Relaxed structures: P-3m1 Hf2N2S(0001) on I41/amd GdVO4(100)

4 cells of Hf2N2S(0001) on 1 of GdVO4(100), with [1-100] along [001]; the film is strained by +2.1% and +0.2% in the plane and −0.7% along its normal. The learned potential PET-MAD placed the film on the substrate, for up to three pairs of terminations. DFT then relaxed up to 6 Å on each side of the interface, with the rest of the substrate held and the rest of the film rigid, and the same atoms of each slab alone.

The interface (12 Gd, 32 Hf, 32 N, 48 O, 16 S and 12 V atoms), relaxed in r2SCAN+rVV10:
152
Lattice="6.3167 0 0 0 7.1589 0 0 0 60.48" pbc="T T F"
O 5.899 0 7.36
O 5.159 3.576 7.36
O 3.599 1.302 8.491
O 1.143 2.271 8.49
V 0.002 3.577 8.544
O 1.143 4.884 8.486
O 3.602 5.85 8.489
V 4.741 7.156 8.546
Gd 3.21 3.575 8.676
Gd 1.531 7.156 8.676
O 5.246 3.579 9.917
O 5.814 7.153 9.919
O 2.688 3.58 10.842
O 2.052 7.155 10.843
V 3.167 0 12.148
V 1.573 3.579 12.147
Gd 4.745 3.579 12.134
Gd 6.313 7.158 12.136
O 4.253 1.313 12.157
O 0.488 2.265 12.157
O 0.484 4.891 12.158
O 4.253 5.845 12.162
O 2.066 0 13.447
O 2.671 3.579 13.447
O 5.83 0 14.394
O 5.225 3.579 14.394
Gd 1.579 0 15.71
V 4.737 0 15.71
O 3.646 1.316 15.71
O 1.092 2.263 15.71
V 0 3.579 15.71
Gd 3.158 3.579 15.71
O 1.092 4.895 15.71
O 3.646 5.843 15.71
O 5.83 0 17.026
O 5.225 3.579 17.026
O 2.066 0 17.974
O 2.671 3.579 17.974
Gd 0 0 19.29
V 3.158 0 19.29
O 4.25 1.316 19.29
O 0.487 2.263 19.29
V 1.579 3.579 19.29
Gd 4.737 3.579 19.29
O 0.487 4.895 19.29
O 4.25 5.843 19.29
O 2.066 0 20.606
O 2.671 3.579 20.606
O 5.83 0 21.553
O 5.225 3.579 21.553
Gd 1.567 0.002 22.846
V 4.74 0.001 22.871
O 3.65 1.31 22.867
O 1.086 2.269 22.871
Gd 3.163 3.581 22.86
V 6.308 3.581 22.881
O 1.085 4.893 22.869
O 3.649 5.851 22.868
O 5.826 0.002 24.192
O 5.234 3.582 24.204
O 2.02 0.005 25.09
O 2.633 3.586 25.094
V 3.2 0.007 26.314
O 4.278 1.329 26.319
O 4.277 5.844 26.321
V 1.52 3.586 26.37
Gd 6.302 0.007 26.46
O 0.435 2.272 26.478
O 0.435 4.9 26.477
Gd 4.706 3.586 26.568
O 2.16 0.009 27.655
O 2.629 3.587 27.667
N 4.871 3.588 29.149
N 4.875 0.009 29.181
N 1.484 1.811 29.476
N 1.484 5.365 29.476
Hf 2.583 0.009 29.723
Hf 2.591 3.588 29.75
Hf 5.791 1.801 29.924
Hf 5.791 5.376 29.924
S 3.662 1.797 31.649
S 3.662 5.378 31.649
S 0.476 0.008 31.773
S 0.457 3.588 31.782
Hf 4.687 0.009 33.606
Hf 1.515 1.798 33.606
Hf 4.687 3.588 33.606
Hf 1.515 5.378 33.607
N 2.593 0.009 34.027
N 5.737 1.797 34.045
N 2.592 3.588 34.026
N 5.736 5.379 34.045
N 4.666 0.009 35.749
N 1.507 1.798 35.749
N 4.666 3.588 35.749
N 1.507 5.378 35.749
Hf 2.572 0.008 36.181
Hf 5.73 1.798 36.181
Hf 2.572 3.588 36.181
Hf 5.73 5.377 36.181
S 0.466 0.006 38.066
S 3.624 1.796 38.066
S 0.466 3.585 38.066
S 3.624 5.375 38.066
Hf 4.675 0.008 39.954
Hf 1.516 1.798 39.954
Hf 4.675 3.587 39.954
Hf 1.516 5.377 39.954
N 2.581 0.008 40.385
N 5.739 1.798 40.385
N 2.581 3.588 40.385
N 5.739 5.377 40.385
N 4.666 0.009 42.101
N 1.507 1.798 42.101
N 4.666 3.588 42.101
N 1.507 5.378 42.101
Hf 2.572 0.008 42.532
Hf 5.73 1.798 42.532
Hf 2.572 3.588 42.532
Hf 5.73 5.377 42.532
S 0.466 0.006 44.418
S 3.624 1.796 44.418
S 0.466 3.585 44.418
S 3.624 5.375 44.418
Hf 4.675 0.008 46.305
Hf 1.516 1.798 46.305
Hf 4.675 3.587 46.305
Hf 1.516 5.377 46.305
N 2.581 0.008 46.736
N 5.739 1.798 46.736
N 2.581 3.588 46.736
N 5.739 5.377 46.736
N 4.666 0.009 48.452
N 1.507 1.798 48.452
N 4.666 3.588 48.452
N 1.507 5.378 48.452
Hf 2.57 0.008 48.886
Hf 5.728 1.798 48.886
Hf 2.57 3.588 48.886
Hf 5.728 5.377 48.886
S 0.454 0.005 50.762
S 3.612 1.795 50.762
S 0.454 3.584 50.762
S 3.612 5.374 50.762
Hf 4.644 0.004 52.648
Hf 1.485 1.794 52.648
Hf 4.644 3.584 52.648
Hf 1.485 5.373 52.648
N 2.546 0.005 53.16
N 5.705 1.795 53.16
N 2.546 3.585 53.16
N 5.705 5.375 53.16

The strained slab of P-3m1 Hf2N2S(0001) alone (32 Hf, 32 N and 16 S atoms), relaxed in r2SCAN+rVV10:
80
Lattice="6.3167 0 0 0 7.1589 0 0 0 38.4" pbc="T T F"
N 4.676 0.01 7.287
N 1.518 1.8 7.288
N 4.676 3.59 7.288
N 1.518 5.379 7.287
Hf 2.572 0.011 7.798
Hf 5.731 1.8 7.798
Hf 2.572 3.59 7.798
Hf 5.731 5.38 7.798
S 0.464 0.008 9.671
S 3.623 1.797 9.671
S 0.464 3.587 9.67
S 3.623 5.377 9.671
Hf 4.655 0.009 11.562
Hf 1.497 1.798 11.562
Hf 4.655 3.588 11.562
Hf 1.496 5.377 11.562
N 2.56 0.008 11.99
N 5.719 1.798 11.99
N 2.56 3.588 11.99
N 5.718 5.377 11.99
N 4.641 0.008 13.704
N 1.482 1.798 13.704
N 4.641 3.588 13.704
N 1.482 5.377 13.704
Hf 2.547 0.008 14.135
Hf 5.705 1.798 14.135
Hf 2.547 3.587 14.135
Hf 5.705 5.377 14.135
S 0.441 0.006 16.021
S 3.599 1.795 16.021
S 0.441 3.585 16.021
S 3.599 5.375 16.021
Hf 4.649 0.008 17.908
Hf 1.491 1.797 17.908
Hf 4.649 3.587 17.908
Hf 1.491 5.377 17.908
N 2.556 0.008 18.339
N 5.714 1.797 18.339
N 2.556 3.587 18.339
N 5.714 5.377 18.339
N 4.641 0.008 20.055
N 1.482 1.798 20.055
N 4.641 3.588 20.055
N 1.482 5.377 20.055
Hf 2.547 0.008 20.486
Hf 5.705 1.798 20.486
Hf 2.547 3.587 20.486
Hf 5.705 5.377 20.486
S 0.441 0.006 22.372
S 3.599 1.795 22.372
S 0.441 3.585 22.372
S 3.599 5.375 22.372
Hf 4.649 0.008 24.26
Hf 1.491 1.797 24.26
Hf 4.649 3.587 24.26
Hf 1.491 5.377 24.26
N 2.556 0.008 24.69
N 5.714 1.797 24.69
N 2.556 3.587 24.69
N 5.714 5.377 24.69
N 4.641 0.008 26.406
N 1.482 1.798 26.406
N 4.641 3.588 26.406
N 1.482 5.377 26.406
Hf 2.545 0.008 26.84
Hf 5.703 1.797 26.84
Hf 2.545 3.587 26.84
Hf 5.703 5.377 26.84
S 0.429 0.004 28.716
S 3.587 1.794 28.716
S 0.429 3.584 28.716
S 3.587 5.374 28.716
Hf 4.619 0.004 30.602
Hf 1.46 1.794 30.602
Hf 4.619 3.583 30.602
Hf 1.46 5.373 30.602
N 2.521 0.005 31.115
N 5.679 1.795 31.115
N 2.521 3.584 31.115
N 5.679 5.374 31.115
